Relaxed point defects in Sr2Bi2O7 (Imma)

Each is one defect in a periodic cell, named by the atoms that it adds and removes. Nearby atoms may have rearranged, and its site needn't be the most stable one. Unless it was free, the lattice is the bulk crystal's, which may come from another functional.

One O vacancy (Bi16O55Sr16, charge +2), loosely relaxed in r2SCAN:
87
Lattice="7.8147 0 7.8917 7.8147 0 -7.8917 7.8147 10.8101 0" pbc="T T T"
Bi 11.705 5.403 -7.83
O 11.685 6.447 -6.046
Bi 9.771 2.698 -5.882
Sr 13.687 8.109 -5.914
O 15.628 9.811 -5.737
O 11.714 2.914 -5.09
O 6.051 1.232 -4.405
O 9.576 1.232 -4.404
O 13.996 4.097 -4.407
O 9.303 4.018 -4.219
Bi 7.813 0.045 -3.966
Sr 11.731 5.378 -3.898
Sr 11.683 10.658 -3.933
O 13.961 6.674 -3.502
O 13.994 9.53 -3.489
O 17.262 9.53 -3.488
O 9.39 6.365 -3.111
O 11.686 8.1 -2.812
O 7.812 1.171 -2.212
O 15.629 4.361 -2.178
Sr 13.715 2.68 -2.055
Sr 5.689 2.583 -1.951
Bi 13.669 8.109 -1.998
Bi 17.587 8.109 -1.997
Sr 9.937 2.585 -1.948
Bi 9.748 8.104 -1.934
O 3.856 1.008 -1.847
O 11.77 1.009 -1.847
O 11.789 4.332 -1.708
O 15.628 8.049 -1.159
O 7.813 7.996 -1.074
O 13.346 6.727 -0.462
O 17.91 6.728 -0.461
O 9.992 9.609 -0.509
O 13.373 9.581 -0.52
O 17.882 9.581 -0.52
O 21.263 9.607 -0.509
O 5.505 6.752 -0.375
O 10.123 6.755 -0.373
Sr 7.813 0.096 -0.05
Sr 15.628 5.527 -0.112
Bi 3.864 0.019 -0.033
Bi 11.762 0.018 -0.033
Sr 15.628 0.115 0.037
Sr 7.813 5.519 -0.048
Bi 11.737 5.403 0.061
O 5.502 1.329 0.411
O 10.125 1.329 0.411
O 2.289 1.38 0.418
O 13.338 1.379 0.418
O 5.627 4.157 0.438
O 10 4.156 0.437
O 13.485 4.258 0.637
O 17.769 4.261 0.64
O 7.813 2.598 1.137
O 15.628 2.523 1.255
O 11.683 9.786 1.737
O 19.573 9.786 1.738
O 11.757 6.446 1.846
Sr 13.633 8.215 1.755
Sr 17.624 8.215 1.756
Bi 5.858 2.706 1.958
Bi 9.768 2.706 1.958
Bi 13.67 2.698 2.01
Sr 9.754 8.11 1.976
O 7.813 6.413 2.109
O 15.628 6.641 2.071
O 15.628 9.824 2.059
O 11.727 2.913 2.802
O 6.108 1.228 3.441
O 9.518 1.228 3.441
O 9.446 4.098 3.484
O 14.141 4.018 3.671
Bi 15.629 5.508 3.723
Bi 7.814 5.404 3.924
Bi 15.627 10.77 3.878
Sr 11.71 5.379 3.994
Sr 11.759 10.656 3.959
O 14.049 9.349 4.307
O 17.207 9.35 4.308
O 9.481 6.673 4.39
O 14.053 6.364 4.781
O 11.755 8.1 5.08
O 7.812 0.966 5.671
Sr 9.727 2.678 5.835
Bi 13.694 8.103 5.958
O 11.651 4.331 6.184

One Bi vacancy (Bi15O56Sr16, charge -5), loosely relaxed in r2SCAN:
87
Lattice="7.8147 0 7.8917 7.8147 0 -7.8917 7.8147 10.8101 0" pbc="T T T"
Sr 7.921 0.265 -7.685
O 11.721 6.522 -6.11
Sr 13.676 8.109 -5.92
O 15.631 9.696 -5.73
O 11.841 2.702 -4.818
O 6.153 1.26 -4.462
O 9.406 1.261 -4.371
O 9.395 4.138 -4.37
O 14.037 4.142 -4.376
Sr 11.617 5.144 -4.156
Sr 11.626 0.255 -4.144
Bi 7.869 0.039 -3.955
Bi 7.869 5.371 -3.958
Bi 15.635 5.408 -3.921
O 9.553 6.718 -3.489
O 13.951 6.706 -3.475
O 17.367 9.51 -3.48
O 14.013 9.555 -3.504
O 11.731 8.35 -2.751
Sr 9.702 2.706 -2.31
O 7.738 1.047 -2.106
O 7.734 4.363 -2.108
O 15.657 4.402 -2.109
Sr 5.861 2.704 -1.973
Sr 13.676 2.704 -1.976
Bi 9.769 8.109 -1.974
Bi 13.677 8.143 -1.973
Bi 17.584 8.109 -1.974
O 11.7 4.41 -1.854
O 3.989 1.046 -1.84
O 11.696 1.008 -1.841
O 7.807 7.868 -1.198
O 15.621 8.34 -1.191
O 10.078 6.686 -0.452
O 13.4 6.706 -0.47
O 17.799 6.709 -0.469
O 9.985 9.5 -0.46
O 17.896 9.529 -0.45
O 21.218 9.514 -0.475
O 5.525 6.664 -0.444
O 13.341 9.554 -0.443
Bi 3.854 0.037 0.008
Sr 7.798 0.014 0.009
Bi 11.718 0.001 -0.03
Sr 7.798 5.388 0.011
Bi 11.715 5.404 -0.036
Bi 19.483 5.371 0.006
Sr 15.726 5.154 0.195
O 2.328 1.271 0.422
O 13.316 1.267 0.426
O 13.311 4.132 0.414
O 17.947 4.149 0.423
O 10.038 1.246 0.488
O 5.576 1.251 0.52
O 5.569 4.149 0.512
O 10.045 4.135 0.458
O 15.513 2.707 0.87
O 7.778 2.709 1.235
O 11.726 6.441 1.775
O 11.721 9.695 1.785
O 19.546 9.769 1.778
Bi 13.763 2.707 1.922
Bi 5.776 2.702 2.021
Bi 9.769 2.704 1.971
Sr 9.769 8.113 1.969
Sr 13.676 8.109 1.972
Sr 17.584 8.106 1.974
O 7.807 6.45 2.164
O 15.632 6.523 2.158
O 15.627 9.777 2.168
O 11.759 2.699 2.707
O 13.962 4.158 3.423
O 6.228 1.276 3.529
O 9.494 1.273 3.485
O 9.5 4.162 3.455
Sr 11.74 0.021 3.932
Sr 11.74 5.395 3.934
Bi 7.823 0.005 3.978
O 9.457 6.69 4.392
O 14.012 6.665 4.385
O 13.953 9.513 4.413
O 17.275 9.532 4.395
O 11.732 7.879 5.133
O 7.839 0.999 5.796
Bi 13.675 8.076 5.917
O 11.799 4.361 6.049
Sr 9.836 2.703 6.253

One Bi vacancy (Bi15O56Sr16, charge -4, atomic moments summing to 0.9 μB), relaxed in r2SCAN:
87
Lattice="7.8147 0 7.8917 7.8147 0 -7.8917 7.8147 10.8101 0" pbc="T T T"
Sr 7.89 0.266 -7.7
O 11.713 6.49 -6.121
Sr 13.677 8.109 -5.92
O 15.639 9.727 -5.721
O 11.844 2.702 -4.848
O 6.155 1.266 -4.445
O 14.042 4.144 -4.385
O 9.424 1.298 -4.339
O 9.42 4.109 -4.319
Sr 11.652 0.261 -4.129
Sr 11.646 5.143 -4.14
Bi 7.858 0.044 -3.944
Bi 7.855 5.371 -3.944
Bi 15.634 5.415 -3.926
O 9.549 6.692 -3.488
O 13.942 6.702 -3.479
O 14.009 9.548 -3.502
O 17.369 9.544 -3.473
O 11.724 8.335 -2.749
Sr 9.721 2.705 -2.209
O 7.747 1.045 -2.105
O 7.743 4.37 -2.108
O 15.655 4.403 -2.117
Sr 5.862 2.703 -1.974
Sr 13.676 2.704 -1.975
Bi 9.769 8.111 -1.973
Bi 13.676 8.135 -1.973
Bi 17.584 8.108 -1.974
O 3.978 1.04 -1.84
O 11.697 1.005 -1.832
O 11.701 4.411 -1.844
O 7.814 7.884 -1.199
O 15.625 8.329 -1.191
O 13.41 6.7 -0.467
O 17.799 6.673 -0.475
O 9.988 9.533 -0.46
O 21.226 9.517 -0.47
O 5.531 6.671 -0.447
O 10.08 6.707 -0.446
O 13.343 9.545 -0.443
O 17.901 9.507 -0.438
Bi 3.868 0.041 -0.003
Sr 7.8 0.003 0.013
Sr 7.798 5.396 0.016
Bi 11.717 5.412 -0.031
Bi 19.498 5.366 -0.007
Bi 19.533 10.803 -0.024
Sr 15.7 5.146 0.181
O 2.303 1.31 0.377
O 13.309 1.265 0.436
O 13.303 4.133 0.425
O 17.931 4.11 0.387
O 5.572 1.257 0.504
O 10.04 1.25 0.48
O 5.568 4.141 0.496
O 10.047 4.139 0.458
O 15.508 2.707 0.9
O 7.782 2.711 1.217
O 11.724 6.455 1.774
O 11.712 9.731 1.776
O 19.545 9.758 1.78
Bi 13.748 2.705 1.929
Bi 5.79 2.703 2.015
Bi 9.769 2.703 1.971
Sr 9.767 8.123 1.972
Sr 13.676 8.109 1.971
Sr 17.586 8.096 1.97
O 7.809 6.461 2.163
O 15.641 6.488 2.166
O 15.628 9.763 2.168
O 11.755 2.697 2.725
O 13.966 4.152 3.439
O 6.234 1.275 3.518
O 9.492 1.269 3.485
O 9.498 4.156 3.463
Sr 11.741 0.013 3.928
Sr 11.738 5.405 3.929
Bi 15.635 10.806 3.973
O 9.452 6.71 4.38
O 14.009 6.674 4.385
O 13.943 9.518 4.409
O 17.273 9.513 4.39
O 11.728 7.887 5.135
O 7.837 0.996 5.786
Bi 13.676 8.084 5.916
O 11.792 4.363 6.047
Sr 9.817 2.704 6.146

One interstitial O atom (Bi16O57Sr16, charge -2), loosely relaxed in r2SCAN:
89
Lattice="7.8147 0 7.8917 7.8147 0 -7.8917 7.8147 10.8101 0" pbc="T T T"
O 11.712 6.443 -6.095
Bi 9.596 2.626 -5.899
O 7.812 1.306 -5.83
Sr 13.667 8.054 -5.834
O 15.628 9.5 -5.703
O 11.688 2.89 -5.231
O 9.433 4.088 -4.38
O 13.996 4.08 -4.373
O 5.878 1.298 -4.221
O 9.75 1.294 -4.224
Bi 7.816 0.094 -4.095
Sr 11.703 5.247 -4.022
Bi 15.628 5.379 -3.918
Sr 11.695 10.718 -3.876
O 9.525 6.638 -3.477
O 13.945 6.661 -3.469
O 14.006 9.535 -3.487
O 17.252 9.534 -3.487
O 11.721 8.258 -2.8
O 7.815 1.048 -2.226
O 7.814 4.386 -2.15
O 15.629 4.383 -2.119
Sr 5.859 2.678 -2.009
Sr 9.77 2.679 -2.007
Bi 9.778 8.08 -1.982
Bi 13.677 8.131 -1.982
Bi 17.58 8.131 -1.983
Sr 13.689 2.717 -1.859
O 3.871 1.038 -1.771
O 11.756 1.038 -1.771
O 11.702 4.366 -1.803
O 7.814 8.027 -1.169
O 15.629 8.096 -1.135
O 5.544 6.681 -0.458
O 10.085 6.681 -0.458
O 13.333 6.719 -0.472
O 17.924 6.72 -0.472
O 10.059 9.509 -0.475
O 13.381 9.548 -0.452
O 17.875 9.549 -0.453
O 21.198 9.509 -0.476
Bi 3.884 0.002 0.008
Sr 7.814 0.048 -0.04
Bi 11.743 0.003 0.008
Bi 3.913 5.362 0.017
Bi 11.715 5.362 0.018
Sr 7.814 5.458 -0.034
Sr 15.629 5.552 -0.021
Sr 7.813 10.664 0.034
O 2.214 1.286 0.421
O 5.544 1.284 0.447
O 10.083 1.284 0.447
O 13.413 1.284 0.422
O 9.983 4.149 0.459
O 13.317 4.094 0.463
O 17.94 4.095 0.462
O 5.645 4.15 0.461
O 15.629 3.445 1.065
O 7.814 2.566 1.204
O 11.729 6.444 1.797
O 11.701 9.783 1.797
O 19.557 9.783 1.797
Bi 13.846 2.625 1.992
Bi 5.834 2.697 1.971
Bi 9.794 2.697 1.97
Sr 13.665 8.129 1.964
Sr 17.593 8.128 1.966
Sr 9.774 8.055 2.058
O 15.629 9.824 2.122
O 7.814 6.371 2.174
O 15.629 6.53 2.194
O 11.754 2.889 2.661
O 6.107 1.257 3.489
O 9.521 1.256 3.489
O 9.446 4.08 3.517
O 14.009 4.09 3.509
Bi 7.814 0.023 3.934
Sr 11.739 5.246 3.869
Bi 15.629 5.395 3.932
Sr 11.749 10.718 4.017
O 13.918 6.638 4.415
O 9.498 6.659 4.423
O 14.03 9.475 4.383
O 17.227 9.474 4.383
O 11.722 8.257 5.092
O 7.813 1.008 5.754
Bi 13.665 8.08 5.909
Sr 9.753 2.717 6.034
O 11.742 4.365 6.088

One interstitial O atom (Bi16O57Sr16, charge -1, atomic moments summing to 0.9 μB), loosely relaxed in r2SCAN:
89
Lattice="7.8147 0 7.8917 7.8147 0 -7.8917 7.8147 10.8101 0" pbc="T T T"
Bi 11.719 5.374 -7.869
O 11.717 6.452 -6.093
O 7.814 1.224 -5.959
Bi 9.69 2.62 -5.891
Sr 13.651 8.078 -5.872
O 15.629 9.67 -5.728
O 11.713 2.858 -5.174
O 9.445 4.072 -4.376
O 14.006 4.096 -4.393
O 5.934 1.287 -4.222
O 9.694 1.287 -4.223
Bi 7.814 0.117 -4.01
Sr 11.711 5.276 -4.007
Bi 7.814 5.378 -3.957
Bi 15.629 5.403 -3.928
Sr 11.696 10.713 -3.879
O 9.516 6.635 -3.482
O 13.937 6.662 -3.477
O 14.032 9.524 -3.494
O 17.225 9.524 -3.493
O 11.727 8.233 -2.806
O 7.814 1.09 -2.175
O 7.815 4.395 -2.139
O 15.629 4.393 -2.129
Sr 5.851 2.705 -1.975
Sr 9.777 2.705 -1.975
Bi 9.78 8.07 -1.986
Bi 13.682 8.119 -1.983
Bi 17.575 8.119 -1.982
Sr 13.677 2.72 -1.904
O 3.882 1.037 -1.779
O 11.745 1.037 -1.779
O 11.714 4.376 -1.791
O 7.814 8.038 -1.166
O 15.628 8.048 -1.135
O 13.346 6.708 -0.464
O 17.911 6.707 -0.464
O 10.071 9.503 -0.479
O 13.395 9.546 -0.465
O 17.862 9.547 -0.465
O 21.186 9.504 -0.48
O 5.544 6.685 -0.45
O 10.084 6.684 -0.45
Sr 7.814 10.648 -0.087
Sr 7.814 0.051 -0.015
Bi 11.724 5.374 0.022
Sr 7.814 5.458 -0.012
Sr 15.628 5.5 -0.005
Bi 11.714 10.807 -0.002
Bi 19.543 10.807 -0.003
O 2.241 1.292 0.417
O 5.544 1.289 0.449
O 13.387 1.292 0.417
O 10.083 1.288 0.45
O 13.335 4.093 0.48
O 17.923 4.093 0.48
O 5.625 4.151 0.471
O 10.003 4.151 0.47
O 7.814 2.576 1.181
O 15.629 3.319 1.172
O 11.725 6.452 1.799
O 11.708 9.787 1.792
O 19.55 9.787 1.791
Bi 13.753 2.62 2
Bi 5.849 2.697 1.972
Bi 9.779 2.697 1.972
Sr 9.791 8.078 2.02
Sr 13.672 8.118 1.969
Sr 17.584 8.118 1.969
O 15.629 9.803 2.13
O 7.814 6.447 2.178
O 15.628 6.495 2.19
O 11.729 2.858 2.718
O 6.111 1.253 3.481
O 9.517 1.253 3.481
O 9.438 4.096 3.499
O 13.998 4.072 3.516
Bi 7.814 0.02 3.924
Sr 11.731 5.276 3.884
Sr 11.747 10.713 4.014
O 13.926 6.635 4.41
O 9.506 6.661 4.414
O 14.024 9.483 4.395
O 17.233 9.482 4.396
O 11.715 8.232 5.085
O 7.814 1.047 5.721
Bi 13.662 8.071 5.906
Sr 9.766 2.72 5.988
O 11.73 4.377 6.101

One interstitial Bi atom (Bi17O56Sr16, charge +5), loosely relaxed in r2SCAN:
89
Lattice="7.8147 0 7.8917 7.8147 0 -7.8917 7.8147 10.8101 0" pbc="T T T"
Bi 9.959 2.703 -6.092
O 11.651 6.417 -6.092
Sr 13.642 8 -5.977
O 15.628 9.584 -5.797
O 11.723 2.701 -5.032
O 9.344 4.087 -4.458
O 6.276 1.32 -4.445
O 9.351 1.319 -4.446
O 13.974 4.114 -4.373
Bi 15.628 5.422 -3.951
Bi 15.629 10.494 -4.01
Bi 7.814 2.701 -3.879
Sr 11.776 5.408 -3.925
O 9.564 6.633 -3.46
O 13.98 6.73 -3.515
O 13.884 9.573 -3.468
O 17.373 9.572 -3.468
O 11.72 8.116 -2.804
O 7.814 1.24 -2.31
O 7.815 4.161 -2.314
O 15.628 4.412 -2.16
Sr 13.735 2.702 -2.08
Bi 9.786 8.123 -1.965
Bi 13.654 8.091 -1.967
Bi 17.603 8.09 -1.968
O 3.862 1.009 -1.755
O 11.766 1.01 -1.755
O 11.766 4.393 -1.754
Sr 5.579 2.7 -1.509
Sr 10.048 2.7 -1.508
O 7.814 7.919 -1.252
O 15.628 8.267 -1.246
O 5.563 6.667 -0.482
O 10.065 6.666 -0.481
O 13.382 9.551 -0.487
O 17.875 9.552 -0.488
O 13.41 6.724 -0.431
O 17.847 6.724 -0.431
O 10.023 9.497 -0.434
O 21.233 9.497 -0.435
Sr 7.814 0.014 -0.053
Sr 7.814 5.39 -0.054
Bi 11.749 5.463 -0.001
Sr 15.629 5.509 -0.04
Bi 19.509 5.463 -0.001
Sr 7.814 10.729 -0.028
Bi 11.694 10.748 -0.002
Bi 19.563 10.748 -0.004
O 2.176 1.244 0.392
O 13.45 1.245 0.393
O 13.459 4.162 0.391
O 17.798 4.161 0.39
O 5.49 1.275 0.539
O 10.137 1.275 0.539
O 5.49 4.125 0.537
O 10.138 4.125 0.537
O 7.814 2.7 1.079
O 15.629 2.675 1.729
Bi 13.483 2.704 1.801
O 11.79 6.417 1.8
O 11.653 9.791 1.797
O 19.604 9.792 1.795
Sr 9.8 8.001 1.916
Sr 13.642 8.212 1.914
Sr 17.615 8.212 1.913
Bi 5.908 2.701 2.022
Bi 9.72 2.701 2.023
O 7.813 6.348 2.112
O 15.629 6.631 2.099
O 15.629 9.869 2.11
O 11.719 2.703 2.861
O 14.099 4.087 3.435
O 6.158 1.289 3.522
O 9.47 1.288 3.522
O 9.468 4.115 3.519
Bi 15.629 5.723 3.887
Bi 15.628 10.79 3.942
Sr 11.667 5.409 3.967
Sr 11.776 10.801 3.966
Sr 19.481 10.798 3.967
O 13.88 6.634 4.432
O 9.461 6.73 4.377
O 13.986 9.475 4.371
O 17.27 9.474 4.371
O 11.722 8.11 5.087
O 7.814 0.989 5.733
Sr 9.707 2.702 5.812
Bi 13.656 8.123 5.926
O 11.677 4.393 6.138

One interstitial Bi atom (Bi17O56Sr16, charge +3), relaxed in r2SCAN:
89
Lattice="7.8147 0 7.8917 7.8147 0 -7.8917 7.8147 10.8101 0" pbc="T T T"
Bi 9.882 2.704 -6.089
O 11.663 6.435 -6.108
Sr 13.642 8.017 -5.958
O 15.622 9.566 -5.822
O 11.704 2.717 -5.072
O 6.229 1.205 -4.583
O 9.392 1.202 -4.587
O 9.379 4.204 -4.597
O 13.97 4.104 -4.37
Sr 11.717 5.362 -3.972
Bi 15.625 10.503 -4.028
Bi 15.623 5.409 -3.932
Bi 7.812 2.701 -3.755
O 9.559 6.705 -3.521
O 13.951 6.679 -3.498
O 13.89 9.494 -3.535
O 17.358 9.488 -3.538
O 11.715 8.142 -2.786
O 7.811 0.967 -2.253
O 7.811 4.423 -2.247
Sr 13.707 2.702 -2.051
O 15.624 4.395 -2.144
Bi 9.773 8.135 -1.979
Bi 13.657 8.08 -1.982
Bi 17.589 8.08 -1.98
O 3.915 1.006 -1.789
O 11.704 1.009 -1.787
O 11.707 4.393 -1.78
Sr 5.614 2.702 -1.487
Sr 10.004 2.7 -1.483
O 7.808 7.856 -1.284
O 15.623 8.297 -1.262
O 5.54 6.701 -0.473
O 10.076 6.697 -0.477
O 13.43 6.695 -0.451
O 9.984 9.532 -0.455
O 13.367 9.525 -0.485
O 17.879 9.531 -0.49
O 21.265 9.537 -0.461
O 17.819 6.702 -0.443
Sr 15.623 5.376 0.039
Sr 7.808 5.45 -0.034
Bi 11.741 5.464 -0.016
Bi 19.506 5.464 -0.013
Bi 11.692 10.747 -0.024
Bi 19.557 10.748 -0.025
Sr 15.624 10.766 -0.036
Sr 15.624 0.085 0.059
O 2.251 1.29 0.336
O 13.366 1.29 0.341
O 13.387 4.132 0.349
O 17.859 4.131 0.344
O 5.501 1.263 0.533
O 10.116 1.262 0.536
O 5.505 4.14 0.535
O 10.114 4.139 0.536
O 7.808 2.697 1.093
O 15.623 2.661 1.281
Bi 13.549 2.704 1.808
O 11.77 6.438 1.78
O 11.66 9.775 1.771
O 19.587 9.771 1.769
Sr 9.791 8.021 1.929
Sr 13.64 8.196 1.935
Sr 17.607 8.193 1.934
Bi 5.885 2.698 2.019
Bi 9.73 2.699 2.021
O 15.622 6.656 2.088
O 15.624 9.851 2.143
O 7.81 6.37 2.151
O 11.726 2.706 2.824
O 14.051 4.198 3.303
O 6.145 1.29 3.522
O 9.468 1.291 3.524
O 9.463 4.107 3.521
Sr 3.903 0.01 3.927
Sr 11.714 0.011 3.924
Sr 11.714 5.368 3.92
Bi 15.624 5.716 3.881
Bi 15.621 10.803 3.957
O 9.481 6.674 4.4
O 13.874 6.702 4.373
O 13.965 9.514 4.38
O 17.279 9.518 4.384
O 11.717 8.132 5.106
O 7.808 1.008 5.744
Sr 9.726 2.702 5.838
Bi 13.659 8.135 5.913
O 11.728 4.398 6.111

One interstitial Bi atom (Bi17O56Sr16, charge +4, atomic moments summing to 0.9 μB), loosely relaxed in r2SCAN:
89
Lattice="7.8147 0 7.8917 7.8147 0 -7.8917 7.8147 10.8101 0" pbc="T T T"
Bi 9.96 2.703 -6.085
O 11.648 6.418 -6.092
Sr 13.644 7.996 -5.974
O 15.628 9.552 -5.816
O 11.74 2.705 -5.029
O 9.337 4.09 -4.46
O 6.28 1.318 -4.447
O 9.347 1.318 -4.448
O 13.977 4.116 -4.371
Bi 15.628 10.483 -4.021
Bi 7.814 2.7 -3.862
Sr 11.768 5.4 -3.93
Bi 15.628 5.418 -3.944
O 9.577 6.655 -3.47
O 13.977 6.714 -3.507
O 13.872 9.546 -3.482
O 17.385 9.546 -3.483
O 11.72 8.114 -2.798
O 7.814 1.279 -2.273
O 7.814 4.124 -2.278
O 15.629 4.402 -2.15
Sr 13.729 2.702 -2.074
Bi 9.787 8.121 -1.968
Bi 13.653 8.092 -1.971
Bi 17.604 8.092 -1.972
O 3.872 1.009 -1.762
O 11.757 1.009 -1.762
O 11.756 4.393 -1.76
Sr 5.592 2.7 -1.504
Sr 10.036 2.7 -1.503
O 7.814 7.913 -1.258
O 15.629 8.271 -1.254
O 5.561 6.667 -0.477
O 10.067 6.667 -0.476
O 13.382 9.554 -0.487
O 17.875 9.554 -0.488
O 13.411 6.726 -0.434
O 17.846 6.727 -0.435
O 10.02 9.5 -0.441
O 21.236 9.499 -0.442
Sr 7.814 0.016 -0.059
Sr 7.814 5.389 -0.06
Bi 11.75 5.462 -0.004
Sr 15.629 5.5 -0.028
Bi 19.507 5.462 -0.004
Sr 7.814 10.741 -0.014
Bi 11.693 10.75 -0.007
Bi 19.565 10.75 -0.006
O 2.186 1.243 0.386
O 13.442 1.243 0.387
O 13.449 4.161 0.381
O 17.809 4.161 0.382
O 5.492 1.271 0.543
O 10.136 1.271 0.543
O 5.49 4.127 0.54
O 10.138 4.127 0.541
O 7.814 2.701 1.087
O 15.628 2.678 1.713
Bi 13.482 2.704 1.807
O 11.794 6.419 1.8
O 11.65 9.789 1.794
O 19.607 9.789 1.794
Sr 9.798 7.996 1.918
Sr 13.644 8.216 1.917
Sr 17.613 8.216 1.916
Bi 5.906 2.7 2.026
Bi 9.721 2.7 2.027
O 7.813 6.341 2.112
O 15.629 6.663 2.082
O 15.629 9.874 2.109
O 11.703 2.705 2.863
O 14.104 4.09 3.431
O 6.162 1.288 3.525
O 9.466 1.288 3.526
O 9.465 4.116 3.521
Bi 15.629 5.736 3.878
Bi 15.628 10.794 3.947
Sr 11.674 5.401 3.962
Sr 11.769 10.806 3.961
Sr 19.488 10.803 3.962
O 9.464 6.715 4.384
O 13.867 6.656 4.421
O 13.984 9.488 4.376
O 17.271 9.487 4.377
O 11.722 8.111 5.093
O 7.813 0.998 5.742
Sr 9.713 2.701 5.818
Bi 13.655 8.121 5.923
O 11.686 4.392 6.132

One interstitial Bi atom (Bi17O56Sr16, charge +2, atomic moments summing to 0.8 μB), loosely relaxed in r2SCAN:
89
Lattice="7.8147 0 7.8917 7.8147 0 -7.8917 7.8147 10.8101 0" pbc="T T T"
Sr 7.809 0.087 -7.824
Bi 9.891 2.704 -6.092
O 11.659 6.442 -6.111
Sr 13.645 8.018 -5.956
O 15.623 9.543 -5.833
O 11.719 2.716 -5.065
O 6.225 1.186 -4.596
O 9.394 1.187 -4.598
O 9.387 4.222 -4.611
O 13.972 4.109 -4.367
Sr 11.715 5.358 -3.981
Bi 15.624 10.507 -4.034
Bi 15.623 5.406 -3.923
Bi 7.809 2.705 -3.773
O 9.567 6.709 -3.517
O 13.947 6.667 -3.488
O 13.887 9.483 -3.534
O 17.362 9.483 -3.534
O 11.717 8.139 -2.78
O 7.81 1.062 -2.217
O 7.811 4.335 -2.211
O 15.624 4.387 -2.132
Sr 13.697 2.703 -2.046
Bi 9.772 8.135 -1.98
Bi 13.659 8.078 -1.98
Bi 17.588 8.079 -1.979
O 3.925 1.007 -1.796
O 11.692 1.008 -1.795
O 11.689 4.397 -1.791
Sr 5.635 2.699 -1.478
Sr 9.983 2.701 -1.476
O 7.808 7.843 -1.293
O 15.624 8.321 -1.27
O 5.541 6.699 -0.47
O 10.075 6.7 -0.47
O 9.98 9.535 -0.461
O 13.369 9.531 -0.487
O 17.879 9.532 -0.487
O 21.266 9.535 -0.461
O 13.434 6.698 -0.445
O 17.814 6.699 -0.444
Sr 7.808 5.448 -0.038
Bi 11.739 5.462 -0.019
Bi 19.507 5.461 -0.018
Bi 11.691 10.748 -0.026
Bi 19.556 10.75 -0.025
Sr 15.624 10.769 -0.041
Sr 15.623 5.349 0.063
O 2.252 1.28 0.33
O 13.366 1.279 0.331
O 13.372 4.126 0.326
O 17.874 4.126 0.324
O 5.503 1.256 0.541
O 10.115 1.257 0.543
O 5.507 4.142 0.539
O 10.112 4.143 0.54
O 7.809 2.695 1.102
O 15.623 2.683 1.262
Bi 13.541 2.703 1.802
O 11.774 6.442 1.78
O 11.656 9.766 1.771
O 19.59 9.767 1.77
Sr 9.787 8.017 1.936
Sr 13.644 8.196 1.934
Sr 17.603 8.196 1.934
Bi 5.885 2.699 2.023
Bi 9.733 2.7 2.025
O 15.624 6.683 2.074
O 15.624 9.855 2.141
O 7.808 6.366 2.152
O 11.714 2.713 2.829
O 14.046 4.222 3.282
O 6.15 1.29 3.528
O 9.467 1.29 3.53
O 9.46 4.111 3.525
Sr 3.902 0.013 3.92
Sr 11.716 0.012 3.921
Sr 11.716 5.361 3.912
Bi 15.624 5.718 3.872
Bi 15.623 10.805 3.963
O 9.483 6.668 4.404
O 13.866 6.71 4.375
O 13.964 9.525 4.386
O 17.282 9.524 4.385
O 11.715 8.134 5.111
O 7.808 1.017 5.754
Sr 9.736 2.702 5.846
Bi 13.659 8.135 5.912
O 11.743 4.396 6.101

O in place of one Sr atom (Bi16O57Sr15, charge -2), loosely relaxed in r2SCAN:
88
Lattice="7.8147 0 7.8917 7.8147 0 -7.8917 7.8147 10.8101 0" pbc="T T T"
O 11.745 6.379 -6.115
Bi 9.737 2.717 -6.001
Sr 13.695 7.98 -5.965
O 15.644 9.6 -5.848
O 11.687 2.703 -5.147
O 9.4 4.265 -4.672
O 9.394 1.196 -4.616
O 6.236 1.277 -4.472
O 13.938 4.147 -4.416
Bi 15.64 10.695 -4.118
Sr 11.642 0.19 -3.964
Sr 11.626 5.234 -3.983
Bi 15.623 5.398 -3.93
Sr 11.75 10.799 -3.942
O 9.532 6.731 -3.552
O 13.991 9.451 -3.574
O 13.941 6.66 -3.485
O 17.342 9.553 -3.487
O 11.743 8.243 -2.771
O 7.394 0.674 -2.162
Sr 5.922 2.79 -2.153
O 7.613 4.72 -2.215
O 15.603 4.364 -2.147
Bi 9.794 8.105 -1.988
Bi 13.698 8.11 -1.979
Bi 17.597 8.119 -1.965
Sr 13.598 2.705 -1.875
O 3.968 1.067 -1.796
O 11.896 4.564 -1.775
O 11.891 0.849 -1.737
O 8.125 1.845 -1.736
O 15.654 7.958 -1.191
O 7.846 8.301 -1.227
O 5.658 6.635 -0.492
O 10.033 6.674 -0.462
O 17.928 6.694 -0.456
O 10.136 9.509 -0.46
O 13.463 9.574 -0.486
O 13.405 6.778 -0.391
O 21.217 9.42 -0.379
O 17.859 9.531 -0.431
Bi 3.964 0.017 -0.02
Sr 7.957 5.112 0.028
Bi 3.96 5.397 -0.039
Sr 15.656 5.438 -0.017
Bi 11.761 5.455 0.018
Sr 7.841 10.76 -0.045
Sr 7.978 0.229 0.105
Bi 19.587 10.751 0.052
O 17.925 4.095 0.348
O 2.268 1.277 0.4
O 5.596 4.077 0.432
O 5.628 1.248 0.529
O 13.418 1.25 0.501
O 13.397 4.137 0.463
O 10.2 4.192 0.693
O 10.202 1.138 0.803
O 15.627 2.727 1.034
O 7.889 2.717 1.306
O 11.769 6.521 1.786
O 19.607 9.674 1.821
O 11.731 9.823 1.794
Sr 9.804 8.071 1.899
Sr 13.697 8.217 1.943
Bi 5.874 2.706 1.989
Bi 13.703 2.717 1.953
Sr 17.614 8.128 1.971
Bi 9.862 2.709 2.098
O 7.842 6.347 2.125
O 15.632 6.569 2.091
O 15.646 9.845 2.193
O 11.803 2.679 2.935
O 13.994 4.182 3.408
O 6.144 1.325 3.533
O 9.486 1.324 3.628
O 9.521 4.143 3.591
Sr 11.736 5.497 3.944
Bi 15.621 5.515 3.861
Bi 7.804 0.031 4.001
O 13.967 6.843 4.261
O 9.447 6.724 4.387
O 17.296 9.56 4.419
O 13.915 9.615 4.452
O 11.725 7.986 5.142
O 7.792 1.082 5.774
Sr 9.787 2.716 5.928
Bi 13.698 8.109 5.907
O 11.767 4.398 6.053
